Relaxed surfaces of Ba4RuO6 (I4/mmm)

Miller indices refer to the conventional cell with roughly a = 4.0 Å, c = 24.5 Å. A slab's termination, or an adsorbate's site, needn't be the most stable one. Unless it was free, the lattice is the bulk crystal's, which may come from another functional.

A (001) slab (4 Ba, 6 O and 1 Ru atoms, net moment 2 μB), relaxed in RPBE with the first 4 atoms held:
11
Lattice="4.0446 0 0 0 4.0446 0 0 0 25.4654" pbc="T T F"
Ba 2.022 2.022 11.973
O 0 0 12.088
Ba 0 0 14.815
O 2.022 2.022 14.832
O 0 0 7.928
Ba 2.022 2.022 8.038
Ru 0 0 9.985
O 2.022 0 9.977
O 0 2.022 9.977
O 0 0 17.397
Ba 2.022 2.022 17.501

A (001) slab (4 Ba, 6 O and 1 Ru atoms, net moment 2 μB), relaxed in RPBE with the first 7 atoms held:
11
Lattice="4.0446 0 0 0 4.0446 0 0 0 25.4654" pbc="T T F"
O 0 0 6.678
Ba 2.022 2.022 6.788
Ru 0 0 8.735
O 2.022 0 8.727
O 0 2.022 8.727
Ba 2.022 2.022 10.723
O 0 0 10.838
Ba 0 0 13.605
O 2.022 2.022 13.696
O 0 0 16.167
Ba 2.022 2.022 16.301

A (001) slab with H added as an adsorbate (16 Ba, 1 H, 24 O and 4 Ru atoms, net moment 6.5 μB), relaxed in RPBE with the first 16 atoms held:
45
Lattice="8.0893 0 0 0 8.0893 0 0 0 25.4654" pbc="T T F"
Ba 2.022 2.022 6.714
Ba 6.067 2.022 6.714
Ba 2.022 6.067 6.714
Ba 6.067 6.067 6.714
O 0 0 6.818
O 4.045 0 6.818
O 0 4.045 6.818
O 4.045 4.045 6.818
Ba 0 0 9.401
Ba 4.045 0 9.401
O 2.022 2.022 9.383
O 6.067 2.022 9.383
Ba 0 4.045 9.401
Ba 4.045 4.045 9.401
O 2.022 6.067 9.383
O 6.067 6.067 9.383
O 0 -0.001 12.088
O 4.045 4.045 12.149
O 4.045 0.002 12.165
O 0 4.045 12.165
Ba 2.05 2.051 12.289
Ba 6.039 2.051 12.289
Ba 2.05 6.041 12.289
Ba 6.039 6.041 12.289
Ru 0 0.002 14.074
Ru 4.045 0.002 14.285
O 4.045 2.022 14.289
Ru 0 4.046 14.285
O 2.02 4.046 14.286
Ru 4.045 4.046 14.279
O 6.069 4.046 14.286
O 4.045 6.071 14.285
O 2 0.002 14.359
O 6.089 0.002 14.359
O 0 2.002 14.358
O 0 6.09 14.359
Ba 2.057 2.059 16.256
Ba 6.033 2.059 16.256
Ba 2.057 6.035 16.255
Ba 6.033 6.035 16.255
O 4.045 0.001 16.354
O 0 4.046 16.353
O 4.045 4.048 16.377
O 0 0.005 17.231
H 0 0.006 18.203

A (001) slab (16 Ba, 24 O and 4 Ru atoms, net moment 7.7 μB), relaxed in RPBE with the first 16 atoms held:
44
Lattice="8.0893 0 0 0 8.0893 0 0 0 25.4654" pbc="T T F"
Ba 2.022 2.022 6.714
Ba 6.067 2.022 6.714
Ba 2.022 6.067 6.714
Ba 6.067 6.067 6.714
O 0 0 6.818
O 4.045 0 6.818
O 0 4.045 6.818
O 4.045 4.045 6.818
Ba 0 0 9.401
Ba 4.045 0 9.401
O 2.022 2.022 9.383
O 6.067 2.022 9.383
Ba 0 4.045 9.401
Ba 4.045 4.045 9.401
O 2.022 6.067 9.383
O 6.067 6.067 9.383
O 0 0 12.181
O 4.045 0 12.18
O 0 4.045 12.18
O 4.045 4.045 12.179
Ba 2.023 2.023 12.277
Ba 6.067 2.022 12.277
Ba 2.022 6.066 12.277
Ba 6.067 6.067 12.277
Ru 0 0 14.282
Ru 4.044 0 14.282
O 6.067 0.169 14.289
O 0.169 2.022 14.289
O 3.876 2.022 14.289
O 6.067 3.875 14.289
Ru 0 4.044 14.282
Ru 4.045 4.045 14.282
O 2.023 4.213 14.289
O 4.214 6.067 14.289
O 7.92 6.067 14.289
O 2.022 7.92 14.289
Ba 2.022 2.023 16.246
Ba 6.067 2.022 16.246
Ba 2.022 6.067 16.246
Ba 6.067 6.067 16.246
O 0 0 16.34
O 4.045 0 16.34
O 0 4.045 16.34
O 4.045 4.045 16.34

A (001) slab with CO added as an adsorbate (16 Ba, 1 C, 25 O and 4 Ru atoms, net moment 7.8 μB), relaxed in RPBE with the first 28 atoms held:
46
Lattice="8.0893 0 0 0 8.0893 0 0 0 25.4654" pbc="T T F"
O 0 0 6.678
O 4.045 0 6.678
O 0 4.045 6.678
O 4.045 4.045 6.678
Ba 2.022 2.022 6.788
Ba 6.067 2.022 6.788
Ba 2.022 6.067 6.788
Ba 6.067 6.067 6.788
Ru 0 0 8.735
O 2.022 0 8.727
Ru 4.045 0 8.735
O 6.067 0 8.727
O 0 2.022 8.727
O 4.045 2.022 8.727
Ru 0 4.045 8.735
O 2.022 4.045 8.727
Ru 4.045 4.045 8.735
O 6.067 4.045 8.727
O 0 6.067 8.727
O 4.045 6.067 8.727
Ba 2.022 2.022 10.723
Ba 6.067 2.022 10.723
Ba 2.022 6.067 10.723
Ba 6.067 6.067 10.723
O 0 0 10.838
O 4.045 0 10.838
O 0 4.045 10.838
O 4.045 4.045 10.838
Ba 8.07 8.08 13.51
O 1.961 2.014 13.648
Ba 0.025 4.013 13.58
Ba 4.064 4.039 13.574
Ba 4.018 8.079 13.63
O 6.069 1.991 13.692
O 6.085 6.043 13.692
O 2.068 6.085 13.66
O 0.145 4.274 16.108
O 3.927 0.271 16.175
O 4.072 4.042 16.217
O 8.05 8.079 16.155
Ba 5.831 1.961 16.411
Ba 1.999 2.132 16.399
Ba 6.209 5.806 16.386
Ba 2.134 5.993 16.368
C 8.034 7.928 17.53
O 8.032 0.939 18.17

A (001) slab (16 Ba, 24 O and 4 Ru atoms, net moment 7.8 μB), relaxed in RPBE with the first 28 atoms held:
44
Lattice="8.0893 0 0 0 8.0893 0 0 0 25.4654" pbc="T T F"
O 0 0 6.678
O 4.045 0 6.678
O 0 4.045 6.678
O 4.045 4.045 6.678
Ba 2.022 2.022 6.788
Ba 6.067 2.022 6.788
Ba 2.022 6.067 6.788
Ba 6.067 6.067 6.788
Ru 0 0 8.735
O 2.022 0 8.727
Ru 4.045 0 8.735
O 6.067 0 8.727
O 0 2.022 8.727
O 4.045 2.022 8.727
Ru 0 4.045 8.735
O 2.022 4.045 8.727
Ru 4.045 4.045 8.735
O 6.067 4.045 8.727
O 0 6.067 8.727
O 4.045 6.067 8.727
Ba 2.022 2.022 10.723
Ba 6.067 2.022 10.723
Ba 2.022 6.067 10.723
Ba 6.067 6.067 10.723
O 0 0 10.838
O 4.045 0 10.838
O 0 4.045 10.838
O 4.045 4.045 10.838
Ba -0.001 0.02 13.602
Ba 4.043 0.019 13.602
Ba 0.001 4.065 13.602
Ba 4.046 4.067 13.601
O 2.027 2.028 13.693
O 6.069 2.027 13.686
O 2.024 6.071 13.688
O 6.07 6.073 13.683
O 0.007 3.844 16.166
O 4.053 3.846 16.164
O 0.002 7.888 16.163
O 4.044 7.886 16.168
Ba 2.03 2.104 16.304
Ba 6.069 2.109 16.303
Ba 2.015 6.146 16.307
Ba 6.064 6.154 16.306
